Relaxed structures: Fm-3m Li2O(111) on P42/mnm ZnF2(101)

6 cells of Li2O(111) on 2 of ZnF2(101), with [1-21] along [10-1]; the film is strained by +0.8% and −3.3% in the plane and +0.8% along its normal. The learned potential PET-MAD placed the film on the substrate, for up to three pairs of terminations. DFT then relaxed up to 6 Å on each side of the interface, with the rest of the substrate held and the rest of the film rigid, and the same atoms of each slab alone.

The interface (56 F, 84 Li, 42 O and 28 Zn atoms), relaxed in r2SCAN+rVV10:
210
Lattice="0 5.6338 0 -9.3659 0 0 0 0 50.4" pbc="T T F"
F -8.426 0.797 7.315
F -3.743 0.797 7.315
F -7.968 3.614 7.314
F -3.285 3.614 7.314
Zn -7.171 2.051 8.1
Zn -2.488 2.051 8.1
Zn -9.223 4.866 8.103
Zn -4.54 4.866 8.103
F -6.097 0.369 8.773
F -1.415 0.369 8.773
F -5.611 3.182 8.773
F -0.928 3.182 8.773
F -7.942 1.882 9.944
F -3.259 1.882 9.944
F -8.449 4.696 9.945
F -3.766 4.696 9.945
Zn -6.991 0.238 10.639
Zn -2.308 0.238 10.639
Zn -4.719 3.054 10.641
Zn -0.036 3.054 10.641
F -5.601 1.421 11.435
F -0.918 1.421 11.435
F -6.107 4.24 11.433
F -1.424 4.24 11.433
F -7.948 0.152 12.464
F -3.265 0.152 12.464
F -8.443 2.969 12.464
F -3.76 2.969 12.464
Zn -4.683 1.331 13.253
Zn 0 1.331 13.253
Zn -7.024 4.148 13.253
Zn -2.341 4.148 13.253
F -6.101 2.51 14.041
F -1.418 2.51 14.041
F -5.606 5.327 14.041
F -0.923 5.327 14.041
F -8.443 1.228 15.068
F -3.76 1.228 15.068
F -7.948 4.045 15.068
F -3.265 4.045 15.068
Zn -7.024 2.407 15.856
Zn -2.341 2.407 15.856
Zn -4.683 5.224 15.856
Zn 0 5.224 15.856
F -6.101 0.769 16.645
F -1.418 0.769 16.645
F -5.606 3.585 16.645
F -0.923 3.585 16.645
F -7.948 2.304 17.671
F -3.265 2.304 17.671
F -8.443 5.121 17.671
F -3.76 5.121 17.671
Zn -7.024 0.665 18.46
Zn -2.341 0.665 18.46
Zn -4.683 3.482 18.46
Zn 0 3.482 18.46
F -5.606 1.844 19.248
F -0.923 1.844 19.248
F -6.101 4.661 19.248
F -1.418 4.661 19.248
F -3.26 0.531 20.301
F -7.91 0.657 20.296
F -3.766 3.349 20.301
F -8.483 3.475 20.296
Zn -0.048 1.851 21.039
Zn -6.978 4.667 21.038
Zn -4.642 1.684 21.105
Zn -2.383 4.501 21.105
F -0.888 0.086 21.602
F -6.137 2.904 21.602
F -5.525 0.085 21.936
F -1.501 2.903 21.938
F -8.496 1.645 22.845
F -7.895 4.461 22.842
F -3.915 1.756 23.085
F -3.106 4.572 23.088
Zn -6.942 2.731 23.358
Zn -0.079 5.548 23.357
Zn -2.401 2.804 23.975
Zn -4.625 5.622 23.969
F -1.398 1.074 24.171
F -5.632 3.899 24.168
F -6.314 1.245 24.385
F -0.711 4.064 24.385
Li -4.71 2.085 25.445
Li -2.297 4.931 25.42
Li -6.087 4.566 25.849
O -4.274 0.033 25.919
Li -0.938 1.749 25.851
O -2.746 2.844 25.923
Li -7.392 1.734 26.016
Li -8.994 4.551 26.018
O -8.949 2.711 26.715
O -5.833 2.796 26.729
O -7.439 5.528 26.717
O -1.186 5.613 26.73
Li -4.168 3.807 26.829
Li -2.85 0.98 26.853
Li -5.797 0.892 27.215
Li -1.234 3.709 27.204
Li -8.972 0.845 27.376
Li -7.415 3.661 27.376
Li -8.999 2.746 28.633
Li -5.77 2.797 28.584
Li -7.393 5.56 28.636
Li -1.25 5.609 28.585
Li -2.767 2.734 28.776
Li -4.261 5.547 28.781
O -8.982 0.862 29.335
O -5.813 0.852 29.274
O -2.772 0.905 29.297
O -7.409 3.679 29.334
O -4.253 3.722 29.305
O -1.213 3.669 29.273
Li -7.399 1.819 29.936
Li -8.992 4.635 29.938
Li -4.327 1.819 29.988
Li -1.154 1.794 29.971
Li -5.872 4.61 29.974
Li -2.698 4.635 29.988
Li -8.976 0.854 31.292
Li -5.854 0.854 31.292
Li -2.732 0.854 31.292
Li -7.415 3.671 31.292
Li -4.293 3.671 31.292
Li -1.171 3.671 31.292
O -7.415 1.796 31.957
O -4.293 1.796 31.957
O -1.171 1.796 31.957
O -8.976 4.613 31.957
O -5.854 4.613 31.957
O -2.732 4.613 31.957
Li -8.976 2.737 32.623
Li -5.854 2.737 32.623
Li -2.732 2.737 32.623
Li -7.415 5.554 32.623
Li -4.293 5.554 32.623
Li -1.171 5.554 32.623
Li -7.415 1.793 33.947
Li -4.293 1.793 33.947
Li -1.171 1.793 33.947
Li -8.976 4.61 33.947
Li -5.854 4.61 33.947
Li -2.732 4.61 33.947
O -8.976 2.735 34.613
O -5.854 2.735 34.613
O -2.732 2.735 34.613
O -7.415 5.552 34.613
O -4.293 5.552 34.613
O -1.171 5.552 34.613
Li -8.976 0.859 35.279
Li -5.854 0.859 35.279
Li -2.732 0.859 35.279
Li -7.415 3.676 35.279
Li -4.293 3.676 35.279
Li -1.171 3.676 35.279
Li -8.976 2.732 36.603
Li -5.854 2.732 36.603
Li -2.732 2.732 36.603
Li -7.415 5.549 36.603
Li -4.293 5.549 36.603
Li -1.171 5.549 36.603
O -8.976 0.857 37.269
O -5.854 0.857 37.269
O -2.732 0.857 37.269
O -7.415 3.674 37.269
O -4.293 3.674 37.269
O -1.171 3.674 37.269
Li -7.415 1.798 37.934
Li -4.293 1.798 37.934
Li -1.171 1.798 37.934
Li -8.976 4.615 37.934
Li -5.854 4.615 37.934
Li -2.732 4.615 37.934
Li -8.975 0.844 39.241
Li -5.853 0.844 39.241
Li -2.731 0.844 39.241
Li -7.414 3.661 39.241
Li -4.292 3.661 39.241
Li -1.17 3.661 39.241
O -7.412 1.783 39.892
O -4.29 1.783 39.892
O -1.168 1.783 39.892
O -8.973 4.6 39.892
O -5.851 4.6 39.892
O -2.729 4.6 39.892
Li -8.976 2.721 40.558
Li -5.854 2.721 40.558
Li -2.732 2.721 40.558
Li -7.415 5.538 40.558
Li -4.293 5.538 40.558
Li -1.171 5.538 40.558
Li -7.412 1.765 41.873
Li -4.29 1.765 41.873
Li -1.168 1.765 41.873
Li -8.973 4.582 41.873
Li -5.851 4.582 41.873
Li -2.729 4.582 41.873
O -8.973 2.704 42.537
O -5.851 2.704 42.537
O -2.729 2.704 42.537
O -7.412 5.52 42.537
O -4.29 5.52 42.537
O -1.168 5.52 42.537
Li -8.974 0.814 43.175
Li -5.852 0.814 43.175
Li -2.73 0.814 43.175
Li -7.413 3.631 43.175
Li -4.291 3.631 43.175
Li -1.169 3.631 43.175

The strained slab of Fm-3m Li2O(111) alone (84 Li and 42 O atoms), relaxed in r2SCAN+rVV10:
126
Lattice="0 5.6338 0 -9.3659 0 0 0 0 30.24" pbc="T T F"
Li -7.415 1.843 6.532
Li -4.293 1.843 6.532
Li -1.171 1.843 6.532
Li -8.976 4.66 6.532
Li -5.854 4.66 6.532
Li -2.732 4.66 6.532
O -8.976 2.771 7.168
O -5.854 2.771 7.168
O -2.732 2.771 7.168
O -7.415 5.588 7.168
O -4.293 5.588 7.168
O -1.171 5.588 7.168
Li -8.976 0.891 7.838
Li -5.854 0.891 7.838
Li -2.732 0.891 7.838
Li -7.415 3.708 7.838
Li -4.293 3.708 7.838
Li -1.171 3.708 7.838
Li -8.976 2.754 9.159
Li -5.855 2.754 9.159
Li -2.733 2.754 9.159
Li -7.415 5.571 9.159
Li -4.294 5.571 9.159
Li -1.172 5.571 9.159
O -8.977 0.875 9.822
O -5.855 0.875 9.822
O -2.733 0.875 9.822
O -7.416 3.692 9.822
O -4.294 3.692 9.822
O -1.172 3.692 9.822
Li -7.416 1.813 10.486
Li -4.294 1.813 10.486
Li -1.172 1.813 10.486
Li -8.977 4.63 10.486
Li -5.855 4.63 10.486
Li -2.733 4.63 10.486
Li -8.977 0.858 11.799
Li -5.855 0.858 11.799
Li -2.733 0.858 11.799
Li -7.416 3.675 11.799
Li -4.294 3.675 11.799
Li -1.172 3.675 11.799
O -7.417 1.8 12.465
O -4.295 1.8 12.465
O -1.173 1.8 12.465
O -8.977 4.617 12.465
O -5.856 4.617 12.465
O -2.733 4.617 12.465
Li -8.977 2.741 13.131
Li -5.855 2.741 13.131
Li -2.733 2.741 13.131
Li -7.416 5.558 13.131
Li -4.294 5.558 13.131
Li -1.172 5.558 13.131
Li -7.416 1.797 14.455
Li -4.294 1.797 14.455
Li -1.172 1.797 14.455
Li -8.977 4.614 14.455
Li -5.855 4.614 14.455
Li -2.733 4.614 14.455
O -8.977 2.739 15.12
O -5.856 2.739 15.12
O -2.733 2.739 15.12
O -7.417 5.556 15.12
O -4.295 5.556 15.12
O -1.173 5.556 15.12
Li -8.977 0.863 15.786
Li -5.855 0.863 15.786
Li -2.733 0.863 15.786
Li -7.416 3.68 15.786
Li -4.294 3.68 15.786
Li -1.172 3.68 15.786
Li -8.977 2.736 17.11
Li -5.855 2.736 17.11
Li -2.733 2.736 17.11
Li -7.416 5.553 17.11
Li -4.294 5.553 17.11
Li -1.172 5.553 17.11
O -8.977 0.861 17.776
O -5.856 0.861 17.776
O -2.733 0.861 17.776
O -7.417 3.678 17.776
O -4.295 3.678 17.776
O -1.173 3.678 17.776
Li -7.416 1.802 18.442
Li -4.294 1.802 18.442
Li -1.172 1.802 18.442
Li -8.977 4.619 18.442
Li -5.855 4.619 18.442
Li -2.733 4.619 18.442
Li -8.976 0.848 19.748
Li -5.854 0.848 19.748
Li -2.732 0.848 19.748
Li -7.415 3.665 19.748
Li -4.293 3.665 19.748
Li -1.171 3.665 19.748
O -7.413 1.787 20.4
O -4.291 1.787 20.4
O -1.169 1.787 20.4
O -8.974 4.604 20.4
O -5.852 4.604 20.4
O -2.73 4.604 20.4
Li -8.977 2.725 21.065
Li -5.855 2.725 21.065
Li -2.733 2.725 21.065
Li -7.416 5.542 21.065
Li -4.294 5.542 21.065
Li -1.172 5.542 21.065
Li -7.413 1.769 22.38
Li -4.291 1.769 22.38
Li -1.169 1.769 22.38
Li -8.974 4.586 22.38
Li -5.852 4.586 22.38
Li -2.73 4.586 22.38
O -8.974 2.707 23.044
O -5.852 2.707 23.044
O -2.73 2.707 23.044
O -7.413 5.524 23.044
O -4.291 5.524 23.044
O -1.169 5.524 23.044
Li -8.975 0.818 23.682
Li -5.853 0.818 23.682
Li -2.731 0.818 23.682
Li -7.414 3.635 23.682
Li -4.292 3.635 23.682
Li -1.17 3.635 23.682
